Relaxed structures from a DFT study of the etch step (*N)2SiF2 + H(g) → (*N)SiF2• + *NH (H• breaking the Si-N back bond, from the N side; once the site has reacted with 1 HF; the site also has a dative bond to *NH2) on β-Si3N4(0001) with 6.0 NH2 and 6.0 NH per nm²

They can include metastable forms and reference structures, such as a clean host or a free molecule. Learned potentials proposed many of the starting structures, and made any amorphous part.

A slab (F2H45N68Si45, net moment 1 μB), relaxed in r2SCAN+rVV10 with the first 60 atoms held:
160
Lattice="13.1581 0 0 -6.5791 11.3953 0 0 0 22.5" pbc="T T F"
H 10.907 0.976 6
H 6.859 1.361 6
H 1.971 1.461 6
H 4.328 4.775 6
H 0.28 5.159 6
H 8.55 5.26 6
H -2.251 8.573 6
H 6.859 8.958 6
H 1.971 9.058 6
H 4.546 1.866 6.36
H -0.657 2.727 6.36
H 9.269 3.005 6.359
H -2.033 5.664 6.36
H 5.922 6.525 6.36
H 2.689 6.803 6.359
H 4.546 9.463 6.36
H -0.657 10.323 6.36
H -3.89 10.602 6.359
N 8.772 0 7.197
Si 10.487 0.212 7.197
Si 7.731 1.379 7.197
Si 1.52 2.207 7.197
N -0.203 2.392 7.197
N 4.609 2.426 7.197
N 8.752 2.779 7.197
N 2.193 3.798 7.197
Si 3.908 4.011 7.197
Si 1.152 5.177 7.197
Si 8.099 6.006 7.197
N -1.97 6.225 7.197
N 6.376 6.191 7.197
N 2.173 6.577 7.197
N -4.386 7.597 7.197
Si -2.672 7.809 7.197
Si 7.731 8.975 7.197
Si 1.52 9.804 7.197
N -0.203 9.989 7.197
N 4.609 10.023 7.197
N -4.406 10.375 7.197
N 4.386 0 8.649
N 10.985 1.02 8.649
N 1.97 1.372 8.649
N 6.783 1.406 8.649
Si 5.059 1.591 8.649
Si -1.152 2.42 8.649
Si 9.251 3.586 8.649
N -2.193 3.799 8.649
N 4.406 4.818 8.649
N 0.203 5.205 8.649
N 8.549 5.171 8.649
Si -1.52 5.389 8.649
Si 5.427 6.218 8.649
Si 2.672 7.384 8.649
N 4.386 7.597 8.649
N -2.173 8.617 8.649
N 1.97 8.969 8.649
N 6.782 9.003 8.649
Si 5.059 9.188 8.649
Si -1.152 10.017 8.649
Si -3.908 11.183 8.649
N 8.787 0.011 10.144
Si 10.511 0.207 10.117
Si 7.739 1.394 10.103
Si 1.512 2.209 10.092
N -0.216 2.4 10.118
N 4.632 2.422 10.091
N 8.769 2.79 10.099
N 2.192 3.795 10.143
Si 3.914 4.001 10.109
Si 1.158 5.187 10.109
Si 8.074 6 10.101
N -1.959 6.224 10.083
N 6.347 6.163 10.104
N 2.175 6.592 10.093
N 8.765 7.583 10.112
Si -2.677 7.804 10.098
Si 7.734 8.969 10.096
Si 1.515 9.812 10.101
N -0.209 9.989 10.091
N 4.622 10.014 10.097
N -4.389 10.358 10.088
N 2.01 1.331 11.466
Si 5.079 1.587 11.55
Si -1.508 5.416 11.543
Si 2.673 7.408 11.546
N -2.195 8.62 11.544
N 6.79 8.979 11.54
Si 5.084 9.165 11.547
Si -3.88 11.152 11.544
N 11.038 1.002 11.601
N 6.801 1.436 11.562
Si -1.165 2.44 11.562
Si 9.242 3.616 11.552
N -2.195 3.82 11.632
N 4.363 4.791 11.585
N 0.212 5.213 11.565
N 8.526 5.178 11.553
Si 5.4 6.18 11.572
N 4.388 7.586 11.638
N 1.965 8.983 11.552
Si -1.155 9.997 11.552
N -2.166 11.392 11.632
H 2.518 1.971 12.071
N 4.472 2.436 12.912
N 8.758 2.728 12.931
N 6.414 6.19 12.948
N -2.04 6.284 12.901
N 2.184 6.551 12.932
N -0.148 10.001 12.932
N 4.573 10.026 12.933
N -4.405 10.33 12.945
Si 10.472 0.182 13.04
Si 7.725 1.37 13.025
Si 8.113 6.022 13.013
Si -2.703 7.85 13.029
Si 7.717 8.973 13.013
Si 1.542 9.8 13.023
Si 3.802 4.015 13.055
Si 1.128 5.225 13.052
N 8.755 7.612 13.129
N 8.768 0.005 13.176
N -0.325 2.597 13.177
N 2.094 3.818 13.307
H -0.551 3.562 13.481
H 4.092 1.791 13.604
H -2.362 5.658 13.634
H 2.931 6.515 13.624
H 6.069 6.854 13.641
H 4.195 9.388 13.631
H -0.512 10.641 13.634
H 9.341 2.945 13.729
H -4.591 10.987 13.7
H -0.996 2.056 13.778
Si 1.337 2.332 14.049
N 6.72 1.328 14.422
N 4.318 4.895 14.444
N 8.676 5.208 14.437
N 0.064 5.275 14.401
N 6.741 8.905 14.432
N 2.11 8.99 14.435
F 0.773 0.777 14.5
N 11.022 0.949 14.499
H -0.55 6.063 14.527
N -2.189 8.516 14.526
H 6.038 2.06 14.559
H 5.3 5.087 14.576
H 1.79 8.05 14.615
H -1.207 8.754 14.566
H 6.125 9.685 14.607
H 8.169 4.388 14.735
H -2.726 9.312 14.846
H 11.852 0.58 14.949
H 10.332 1.212 15.185
H 8.833 5.83 15.219
H 7.144 1.036 15.289
H 3.852 4.65 15.306
H 0.407 4.889 15.268
H 7.273 8.682 15.263
H 2.111 9.548 15.277
F 0.947 2.938 15.518
